Relaxed surfaces of TiGe2O6 (Pnnm)

Miller indices refer to the conventional cell with roughly a = 13.4 Å, b = 4.5 Å, c = 2.9 Å. A slab's termination, or an adsorbate's site, needn't be the most stable one. Unless it was free, the lattice is the bulk crystal's, which may come from another functional.

A (310) slab (16 Ge, 48 O and 8 Ti atoms), relaxed in r2SCAN:
72
Lattice="2.8873 0 0 0 19.036 0 0 0 26.7727" pbc="T T F"
O 0 3.164 7.326
O 0 9.5 7.33
O 0 15.917 7.273
Ge 1.444 15.866 8.33
Ti 1.444 3.174 8.417
O 1.444 5.227 8.442
Ge 1.444 9.526 8.392
O 1.444 1.115 8.468
O 1.444 7.56 8.509
O 1.444 11.496 8.467
O 1.444 13.928 8.467
O 1.444 17.821 8.546
Ge 0 6.388 8.785
Ti 0 12.699 8.802
Ge 0 19 8.818
O 0 15.848 9.747
O 0 9.548 9.773
O 0 3.168 9.854
O 0 0.035 10.607
O 0 6.336 10.571
O 0 12.674 10.636
Ge 0 9.547 11.609
Ti 0 15.866 11.613
Ge 0 3.143 11.677
O 1.444 8.336 11.735
O 1.444 1.925 11.812
O 1.444 4.373 11.804
O 1.444 10.784 11.757
O 1.444 14.559 11.774
O 1.444 17.14 11.753
Ge 1.444 0.021 11.898
Ti 1.444 6.332 11.915
Ge 1.444 12.681 11.938
O 0 0.006 13.037
O 0 6.358 13.128
O 0 12.662 13.092
O 0 9.507 13.645
O 0 3.202 13.68
O 0 15.859 13.735
Ge 1.444 3.183 14.835
Ti 1.444 9.533 14.857
Ge 1.444 15.843 14.875
O 1.444 1.305 14.999
O 1.444 5.081 15.016
O 1.444 7.528 15.037
O 1.444 11.491 14.969
O 1.444 13.939 14.961
O 1.444 17.76 15.02
Ge 0 12.721 15.095
Ti 0 -0.001 15.16
Ge 0 6.317 15.164
O 0 3.191 16.137
O 0 9.528 16.202
O 0 15.83 16.165
O 0 12.696 16.918
O 0 0.016 17.026
O 0 6.316 16.999
Ti 0 3.166 17.97
Ge 0 9.476 17.988
Ge 0 15.9 17.955
O 1.444 17.079 18.227
O 1.444 1.937 18.305
O 1.444 4.368 18.305
O 1.444 8.305 18.263
O 1.444 10.637 18.331
O 1.444 14.749 18.305
Ge 1.444 -0.001 18.442
Ge 1.444 6.338 18.381
Ti 1.444 12.69 18.355
O 0 6.365 19.443
O 0 12.701 19.446
O 0 18.984 19.5

A (100) slab (4 Ge, 12 O and 2 Ti atoms), relaxed in r2SCAN with the first 7 atoms held:
18
Lattice="2.8873 0 0 0 4.4861 0 0 0 27.6524" pbc="T T F"
O 1.444 0.901 11.759
Ti 0 0 12.665
O 1.444 3.586 13.571
O 0 1.396 14.081
Ge 1.444 2.246 14.942
O 0 3.113 15.803
O 1.444 0.87 16.259
O 1.444 0.582 7.237
Ge 0 0.075 8.209
O 1.444 3.48 8.993
O 0 1.315 9.558
Ge 1.444 2.242 10.384
O 0 3.09 11.24
Ge 0 0.019 17.119
O 1.444 3.564 17.943
O 0 1.175 18.538
Ti 1.444 2.322 19.335
O 0 2.826 20.334

A (110) slab (12 Ge, 36 O and 6 Ti atoms), relaxed in r2SCAN:
54
Lattice="2.8873 0 0 0 14.1905 0 0 0 31.1034" pbc="T T F"
O 0 1.762 7.226
Ge 1.444 1.542 8.323
O 1.444 3.249 9.159
O 0 0.864 9.428
Ge 0 4.178 9.997
O 1.444 5.347 10.174
O 0 7.662 10.162
O 1.444 13.102 10.773
Ti 1.444 7.179 11.143
Ti 0 14.118 11.207
O 0 3.464 11.616
O 1.444 1.221 11.84
O 1.444 9.062 12.008
O 0 6.54 12.422
Ge 1.444 2.792 12.726
Ge 0 9.944 12.814
O 0 13.296 13.111
O 1.444 11.092 13.161
O 1.444 4.543 13.577
O 0 2.335 13.803
Ge 0 5.659 14.063
Ge 1.444 12.787 14.164
O 0 9.078 14.396
O 1.444 6.773 14.678
O 1.444 0.278 15.012
O 0 12.142 15.246
Ti 0 1.418 15.552
Ti 1.444 8.513 15.552
O 0 4.885 15.858
O 1.444 2.559 16.092
O 1.444 10.254 16.425
O 0 7.949 16.708
Ge 1.444 4.239 16.939
Ge 0 11.368 17.041
O 0 0.501 17.3
O 1.444 12.484 17.526
O 1.444 5.935 17.942
O 0 3.731 17.992
Ge 0 7.083 18.289
Ge 1.444 0.045 18.378
O 0 10.487 18.682
O 1.444 7.965 19.095
O 1.444 1.615 19.264
O 0 13.563 19.487
Ti 0 2.908 19.897
Ti 1.444 9.848 19.96
O 1.444 3.925 20.33
O 0 9.365 20.942
O 1.444 11.68 20.929
Ge 0 12.849 21.107
O 0 1.973 21.675
O 1.444 13.778 21.944
Ge 1.444 1.294 22.78
O 0 1.075 23.877
